Relaxed structures from a DFT study of SiBr3CH3 adsorbed on Mo/Si-terminated tetragonal MoSi2(110)

They can include metastable forms and reference structures, such as a clean host or a free molecule. Learned potentials proposed many of the starting structures, and made any amorphous part.

A slab (Br3CH3Mo28Si57), relaxed in rev-vdW-DF2 with the first 42 atoms held:
92
Lattice="12.0174 0 0 -6.0044 10.4182 0 0 0 25" pbc="T T F"
Si 10.746 0.245 6
Mo 8.155 0.744 6
Si 5.564 1.243 6
Si 3.021 1.733 6
Mo 0.43 2.232 6
Si 9.857 2.732 6
Si 7.314 3.222 6
Mo 4.723 3.721 6
Si 2.132 4.22 6
Si -0.411 4.71 6
Mo -3.002 5.209 6
Si 6.424 5.708 6
Si 3.881 6.198 6
Mo 1.29 6.697 6
Si -1.301 7.197 6
Si -3.844 7.686 6
Mo 5.583 8.186 6
Si 2.992 8.685 6
Si 0.449 9.175 6
Mo -2.142 9.674 6
Si -4.733 10.173 6
Mo 0 0 8.274
Si 9.426 0.499 8.274
Si 6.884 0.989 8.274
Mo 4.293 1.488 8.274
Si 1.702 1.988 8.274
Si -0.841 2.477 8.274
Mo 8.585 2.977 8.274
Si 5.994 3.476 8.274
Si 3.451 3.966 8.274
Mo 0.86 4.465 8.274
Si -1.731 4.964 8.274
Si 7.744 5.454 8.274
Mo 5.153 5.953 8.274
Si 2.562 6.452 8.274
Si 0.019 6.942 8.274
Mo -2.572 7.441 8.274
Si 6.854 7.941 8.274
Si 4.312 8.431 8.274
Mo 1.721 8.93 8.274
Si -0.871 9.429 8.274
Si -3.413 9.919 8.274
Mo 8.151 0.745 10.547
Mo 0.43 2.218 10.523
Mo 4.717 3.721 10.51
Mo 9.009 5.203 10.52
Mo 1.288 6.705 10.521
Mo 5.586 8.196 10.521
Mo -2.143 9.677 10.511
Si 10.743 0.245 10.608
Si 5.563 1.245 10.562
Si 3.021 1.733 10.57
Si 9.849 2.724 10.579
Si 7.307 3.225 10.57
Si 2.13 4.219 10.559
Si -0.414 4.708 10.554
Si 6.423 5.708 10.567
Si 3.878 6.199 10.56
Si -1.299 7.198 10.566
Si -3.845 7.688 10.561
Si 2.985 8.694 10.578
Si 0.442 9.174 10.573
Si -4.726 10.171 10.57
Mo 4.303 1.496 12.722
Mo 0.853 4.455 12.704
Mo 5.145 5.962 12.714
Mo -2.577 7.44 12.711
Si 6.905 0.985 12.796
Si 1.697 2.011 12.816
Si -0.823 2.481 12.782
Mo 8.584 3.007 12.767
Si 5.963 3.493 12.806
Si 3.471 3.962 12.82
Si -1.74 4.995 12.807
Si 7.765 5.478 12.82
Si 2.536 6.415 12.809
Si 0.035 6.913 12.819
Si 6.836 7.911 12.813
Si 4.327 8.428 12.779
Mo 1.709 8.9 12.771
Si -0.912 9.427 12.816
Si -3.379 9.922 12.824
Mo -5.977 10.412 12.779
Si 9.418 0.496 13.088
Br 8.743 2.91 15.447
Br 11.924 0.015 15.491
Br 1.894 8.921 15.453
Si 9.477 0.483 15.557
C 9.418 0.498 17.449
H 8.391 0.698 17.787
H 10.085 1.282 17.836
H 3.738 9.941 17.838

A slab (Br3CH3Mo28Si57), relaxed in rev-vdW-DF2 with the first 42 atoms held:
92
Lattice="12.0174 0 0 -6.0044 10.4182 0 0 0 25" pbc="T T F"
Si 10.746 0.245 6
Mo 8.155 0.744 6
Si 5.564 1.243 6
Si 3.021 1.733 6
Mo 0.43 2.232 6
Si 9.857 2.732 6
Si 7.314 3.222 6
Mo 4.723 3.721 6
Si 2.132 4.22 6
Si -0.411 4.71 6
Mo -3.002 5.209 6
Si 6.424 5.708 6
Si 3.881 6.198 6
Mo 1.29 6.697 6
Si -1.301 7.197 6
Si -3.844 7.686 6
Mo 5.583 8.186 6
Si 2.992 8.685 6
Si 0.449 9.175 6
Mo -2.142 9.674 6
Si -4.733 10.173 6
Mo 0 0 8.274
Si 9.426 0.499 8.274
Si 6.884 0.989 8.274
Mo 4.293 1.488 8.274
Si 1.702 1.988 8.274
Si -0.841 2.477 8.274
Mo 8.585 2.977 8.274
Si 5.994 3.476 8.274
Si 3.451 3.966 8.274
Mo 0.86 4.465 8.274
Si -1.731 4.964 8.274
Si 7.744 5.454 8.274
Mo 5.153 5.953 8.274
Si 2.562 6.452 8.274
Si 0.019 6.942 8.274
Mo -2.572 7.441 8.274
Si 6.854 7.941 8.274
Si 4.312 8.431 8.274
Mo 1.721 8.93 8.274
Si -0.871 9.429 8.274
Si -3.413 9.919 8.274
Mo 8.149 0.739 10.52
Mo 0.428 2.24 10.521
Mo 4.725 3.731 10.521
Mo -3.004 5.212 10.511
Mo 1.286 6.698 10.547
Mo 5.583 8.171 10.523
Mo -2.148 9.674 10.51
Si 10.743 0.243 10.554
Si 5.562 1.243 10.567
Si 3.018 1.735 10.56
Si 9.858 2.733 10.566
Si 7.312 3.223 10.561
Si 2.125 4.229 10.578
Si -0.418 4.709 10.573
Si 6.431 5.706 10.57
Si 3.879 6.199 10.608
Si -1.302 7.198 10.562
Si -3.844 7.686 10.57
Si 2.985 8.678 10.579
Si 0.442 9.178 10.57
Si -4.734 10.172 10.559
Mo 4.285 1.497 12.714
Mo 8.58 2.975 12.711
Mo -2.562 7.449 12.722
Mo 6.006 10.408 12.704
Si 9.417 0.53 12.807
Si 6.905 1.013 12.82
Si 1.676 1.95 12.809
Si -0.825 2.448 12.819
Si 5.976 3.446 12.813
Si 3.467 3.963 12.779
Mo 0.849 4.434 12.771
Si -1.772 4.963 12.816
Si 7.778 5.457 12.824
Mo 5.18 5.947 12.779
Si 0.041 6.938 12.796
Si 6.849 7.964 12.816
Si 4.33 8.435 12.782
Mo 1.719 8.961 12.766
Si -0.902 9.446 12.806
Si -3.394 9.915 12.82
Si 2.553 6.45 13.088
Br 1.879 8.863 15.445
Br 1.046 4.45 15.451
Br 5.06 5.969 15.492
Si 2.613 6.435 15.556
C 2.546 6.45 17.449
H 2.871 5.475 17.841
H 1.516 6.645 17.78
H 3.206 7.237 17.84
